Relaxed surfaces of SrTi2N3 (Immm)

Miller indices refer to the conventional cell with roughly a = 3.6 Å, b = 4.0 Å, c = 10.7 Å. A slab's termination, or an adsorbate's site, needn't be the most stable one. Unless it was free, the lattice is the bulk crystal's, which may come from another functional.

A (010) slab (12 N, 4 Sr and 8 Ti atoms), relaxed in RPBE:
24
Lattice="3.4991 0 0 0 10.5035 0 0 0 21.7529" pbc="T T F"
Sr 0 0 7.743
N 1.75 2.344 7.658
N 1.75 8.159 7.658
N 0 5.252 7.845
Ti 0 3.347 7.856
Ti 0 7.156 7.856
N 1.75 0 9.716
Ti 1.75 1.995 9.809
N 0 3.062 9.828
N 0 7.442 9.828
Ti 1.75 8.508 9.809
Sr 1.75 5.252 9.896
Sr 0 0 11.857
N 1.75 2.19 11.924
Ti 0 3.257 11.943
Ti 0 7.247 11.943
N 1.75 8.314 11.924
N 0 5.252 12.037
N 1.75 0 13.908
Ti 1.75 1.904 13.897
Ti 1.75 8.599 13.897
Sr 1.75 5.252 14.01
N 0 2.907 14.095
N 0 7.596 14.095

A (010) slab with N added as an adsorbate (25 N, 8 Sr and 16 Ti atoms), relaxed in RPBE with the first 24 atoms held:
49
Lattice="6.9981 0 0 0 10.5035 0 0 0 21.7529" pbc="T T F"
N 1.75 2.344 6.408
N 5.249 2.344 6.408
N 1.75 8.159 6.408
N 5.249 8.159 6.408
Sr 0 0 6.493
Sr 3.499 0 6.493
Ti 0 3.347 6.606
Ti 3.499 3.347 6.606
N 0 5.252 6.595
N 3.499 5.252 6.595
Ti 0 7.156 6.606
Ti 3.499 7.156 6.606
N 1.75 0 8.466
N 5.249 0 8.466
Ti 1.75 1.995 8.559
Ti 5.249 1.995 8.559
N 0 3.062 8.578
N 3.499 3.062 8.578
Sr 1.75 5.252 8.646
Sr 5.249 5.252 8.646
N 0 7.442 8.578
N 3.499 7.442 8.578
Ti 1.75 8.508 8.559
Ti 5.249 8.508 8.559
Sr 0 0.009 10.595
Sr 3.499 0.027 10.636
N 1.698 2.201 10.675
N 5.3 2.201 10.674
Ti 0 3.292 10.729
N 0 5.314 10.743
Ti 0 7.249 10.677
Ti 3.499 7.241 10.691
N 1.761 8.303 10.668
N 5.237 8.303 10.668
Ti 3.499 3.257 10.764
N 3.499 5.235 10.807
Ti 1.749 8.603 12.635
Ti 5.249 8.603 12.635
N 1.75 10.49 12.617
N 5.248 10.49 12.617
Ti 1.671 1.88 12.74
Ti 5.327 1.88 12.74
N 3.499 2.831 12.83
N -0.001 3.374 12.799
Sr 1.747 5.299 12.807
Sr 5.249 5.299 12.807
N 0 7.615 12.838
N 3.499 7.6 12.839
N -0.001 2.343 13.808

A (010) slab (24 N, 8 Sr and 16 Ti atoms), relaxed in RPBE with the first 24 atoms held:
48
Lattice="6.9981 0 0 0 10.5035 0 0 0 21.7529" pbc="T T F"
N 1.75 2.344 6.408
N 5.249 2.344 6.408
N 1.75 8.159 6.408
N 5.249 8.159 6.408
Sr 0 0 6.493
Sr 3.499 0 6.493
Ti 0 3.347 6.606
Ti 3.499 3.347 6.606
N 0 5.252 6.595
N 3.499 5.252 6.595
Ti 0 7.156 6.606
Ti 3.499 7.156 6.606
N 1.75 0 8.466
N 5.249 0 8.466
Ti 1.75 1.995 8.559
Ti 5.249 1.995 8.559
N 0 3.062 8.578
N 3.499 3.062 8.578
Sr 1.75 5.252 8.646
Sr 5.249 5.252 8.646
N 0 7.442 8.578
N 3.499 7.442 8.578
Ti 1.75 8.508 8.559
Ti 5.249 8.508 8.559
Sr 0 0.001 10.605
Sr 3.499 0.002 10.606
N 1.749 2.191 10.674
N 5.249 2.191 10.674
Ti 0 3.258 10.693
Ti 3.499 3.259 10.693
Ti 0 7.248 10.693
Ti 3.499 7.248 10.692
N 1.75 8.315 10.674
N 5.248 8.315 10.674
N 0 5.254 10.789
N 3.499 5.254 10.789
Ti 1.749 1.906 12.645
Ti 5.249 1.906 12.645
Ti 1.75 8.601 12.645
Ti 5.249 8.601 12.645
N 1.749 0.002 12.657
N 5.249 0.002 12.657
N 0 2.909 12.844
N 3.499 2.909 12.843
Sr 1.749 5.256 12.759
Sr 5.248 5.256 12.759
N 0 7.6 12.844
N 3.499 7.599 12.846
